Relaxed structures from a DFT study of these cases:
- bulk polar (Pca21) Hf0.5Zr0.5O2; ordered alloy, stress-free
- bulk rock-salt VN; stress-free
- a shorted capacitor of polar (Pca21) Hf0.5Zr0.5O2 (001) between V-ended VN(111) electrodes; 8 cation planes thick, ordered alloy, rock-salt VN strained to fit the film, abrupt single-domain model

They can include metastable forms, forms that only their symmetry keeps from distorting, and reference structures, such as a clean host or a free molecule. Many lattices were held, and may come from another functional. Learned potentials proposed many of the starting structures, and made any amorphous part.

A periodic stack of film and electrode (24 Hf, 40 N, 96 O, 50 V and 24 Zr atoms), relaxed in r2SCAN+rVV10 with its third lattice vector free:
234
Lattice="5.2453 0 0 0.0046 15.1053 0 -2.4489 -3.6334 31.6729" pbc="T T T"
Zr 2.44 2.511 0.02
Zr 2.393 7.619 0.002
Hf 5.067 15.015 -0.001
Hf 5.064 4.988 0.051
Hf 5.163 9.958 0.094
Zr 2.571 12.615 0.057
O 3.382 0.865 0.715
O 3.346 5.958 0.714
O 0.719 1.555 0.773
O 0.72 6.631 0.752
O 3.402 10.989 0.815
O 0.786 11.591 0.787
O 3.98 3.522 1.118
O 1.339 3.989 1.121
O 1.417 13.993 1.132
O 4.034 8.608 1.205
O 1.406 8.981 1.308
O 4.081 13.628 1.258
Zr 2.779 -0.094 2.525
Hf 0.134 2.585 2.486
Zr 2.753 4.955 2.485
Hf 0.178 12.639 2.54
Hf 0.154 7.631 2.553
Zr 2.796 9.972 2.584
O 4.521 0.908 3.234
O 1.895 1.613 3.191
O 4.527 5.924 3.206
O 1.899 6.642 3.224
O 1.94 11.691 3.234
O 4.575 10.956 3.268
O 3.82 3.57 3.714
O 1.18 3.961 3.72
O 1.202 14.043 3.739
O 3.855 8.58 3.785
O 1.208 8.995 3.813
O 3.849 13.632 3.774
Hf -0.189 -0.111 5.047
Zr 2.434 2.58 5.03
Hf -0.192 4.92 5.025
Zr 2.431 7.608 5.084
Hf -0.175 9.952 5.09
Zr 2.454 12.651 5.073
O 3.292 0.858 5.704
O 0.669 1.595 5.726
O 3.295 5.882 5.705
O 0.655 6.625 5.736
O 3.295 10.919 5.726
O 0.673 11.666 5.748
O 4.009 3.542 6.275
O 1.363 3.96 6.276
O 4.003 8.574 6.323
O 1.361 8.988 6.331
O 4.017 13.621 6.304
O 1.368 14.033 6.291
Zr 2.775 -0.095 7.579
Hf 0.154 2.597 7.561
Zr 2.773 4.927 7.574
Hf 0.153 7.618 7.595
Zr 2.779 9.959 7.605
Hf 0.159 12.661 7.58
O 4.555 0.881 8.241
O 1.921 1.632 8.221
O 4.55 5.902 8.247
O 1.93 6.663 8.219
O 1.932 11.699 8.226
O 4.559 10.944 8.258
O 3.853 3.547 8.819
O 1.205 3.968 8.824
O 1.214 8.997 8.85
O 3.859 13.626 8.825
O 1.215 14.037 8.822
O 3.858 8.58 8.85
Hf -0.181 -0.112 10.088
Zr 2.435 2.589 10.103
Hf -0.196 4.917 10.103
Zr 2.43 7.606 10.125
Hf -0.184 9.943 10.113
Zr 2.452 12.645 10.102
O 3.287 0.845 10.728
O 3.267 5.86 10.725
O 0.636 6.651 10.743
O 3.29 10.907 10.748
O 0.663 1.605 10.765
O 0.662 11.674 10.753
O 1.367 -1.075 11.343
O 4.017 13.615 11.347
O 3.993 3.535 11.362
O 1.352 3.967 11.362
O 3.997 8.57 11.376
O 1.349 8.999 11.378
Zr 2.786 -0.1 12.607
Hf 0.164 2.602 12.617
Zr 2.776 4.94 12.646
Hf 0.155 7.612 12.637
Zr 2.792 9.943 12.642
Hf 0.171 12.649 12.598
O -0.651 5.845 13.207
O 1.963 6.716 13.183
O 1.958 11.71 13.222
O -0.663 0.855 13.254
O 1.944 1.634 13.25
O -0.662 10.927 13.275
O 3.88 -1.491 13.869
O 1.234 -1.079 13.868
O 3.875 3.514 13.902
O 1.216 3.968 13.905
O 3.872 8.561 13.911
O 1.23 9.015 13.916
Hf -0.172 -0.124 15.097
Hf -0.246 4.901 15.145
Zr 2.469 12.629 15.101
Zr 2.43 2.58 15.151
Zr 2.38 7.623 15.163
Hf -0.201 9.94 15.158
O 3.19 5.818 15.557
O 0.573 6.682 15.615
O 3.334 0.854 15.738
O 3.283 10.9 15.716
O 0.671 1.585 15.773
O 0.705 11.662 15.768
O -1.225 -1.494 16.431
O 1.377 -1.078 16.422
O 1.266 3.967 16.444
O 3.913 8.551 16.45
O 3.887 3.499 16.503
O 1.234 9.041 16.513
Zr 2.838 -0.139 17.63
Hf 0.184 2.598 17.627
Zr 2.667 4.998 17.616
Hf 0.066 7.558 17.607
Hf 0.242 12.673 17.593
Zr 2.816 9.891 17.702
O -0.676 5.71 17.96
O 1.965 6.882 17.967
O 1.736 1.414 18.249
O -0.935 11.19 18.192
O -0.886 1.095 18.566
O 1.673 11.469 18.596
V -0.794 5.491 19.942
V -0.912 -0.437 20.035
V 1.814 7.052 19.958
V 1.7 -2.098 20.069
V -0.813 11.575 20.127
V 1.773 0.97 20.165
V -0.863 2.42 20.208
V 1.742 4.047 20.202
V -0.858 8.5 20.22
V 1.785 10.128 20.221
N 0.012 -1.907 21.041
N 2.587 -0.55 21.045
N 2.641 2.531 21.019
N 2.718 5.475 21.01
N 0.093 7.03 21.037
N 0.02 10.017 21.033
N 0.116 0.956 21.106
N -0.086 4.002 21.051
N 2.599 8.553 21.078
N 2.773 11.557 21.069
V 3.47 6.959 22.049
V -1.706 -1.988 22.094
V 0.87 5.535 22.068
V 0.884 11.633 22.119
V -1.699 0.942 22.158
V 0.954 2.582 22.187
V 3.485 3.918 22.429
V 0.961 8.597 22.404
V -1.562 10.039 22.364
V 0.874 -0.532 22.497
N 1.851 -2.083 23.339
N -0.823 5.542 23.298
N 1.797 6.95 23.321
N -0.801 11.664 23.349
N -0.931 -0.482 23.393
N 1.749 0.989 23.403
N -0.856 2.491 23.406
N 1.688 4.028 23.406
N -0.871 8.441 23.378
N 1.832 10.162 23.373
V 2.442 8.482 24.419
V -0.031 10.069 24.354
V 0.163 -1.834 24.491
V 2.562 2.443 24.462
V 2.761 5.404 24.525
V 2.466 -0.665 24.644
V -0.137 1.126 24.601
V -0.126 4.188 24.637
V -0.009 6.975 24.587
V 2.628 11.575 24.647
N -1.776 7.004 25.615
N 0.921 8.559 25.612
N -1.65 10.046 25.607
N 0.841 11.672 25.633
N -1.678 -2.015 25.699
N -1.811 0.944 25.74
N 0.869 2.531 25.726
N -1.846 3.867 25.721
N 0.973 5.53 25.676
N 0.76 -0.374 25.764
V -0.851 5.402 26.579
V 1.775 -1.866 26.674
V 1.928 10.348 26.714
V -0.837 2.392 26.843
V -0.719 8.436 26.751
V 1.788 7.144 26.916
V -0.904 11.514 26.854
V -0.949 -0.526 26.988
V 1.657 1.053 26.973
V 1.689 4.018 26.968
N 2.734 8.736 27.84
N 0.144 10.01 27.83
N 2.678 5.582 27.917
N -0.035 6.911 27.941
N 0.048 -2.021 28.023
N 2.482 11.661 28.006
N 2.563 -0.57 28.134
N 2.658 2.424 28.053
N -0.214 4.027 28.073
N -0.031 1.055 28.186
V 0.923 5.441 28.846
V -1.829 7.155 28.83
V 1.004 8.446 28.787
V -1.58 10.236 28.826
V -1.741 -2.135 28.935
V 0.81 -0.468 28.997
V -1.79 0.904 29.034
V 0.898 2.636 28.973
V -2.071 3.995 29.037
V 0.553 11.534 29.049
O -0.765 8.601 29.946
O 1.839 7.057 30.048
O 1.524 4.15 30.27
O 1.559 10.112 30.286
O -1.055 11.53 30.281
O -1.176 5.432 30.37
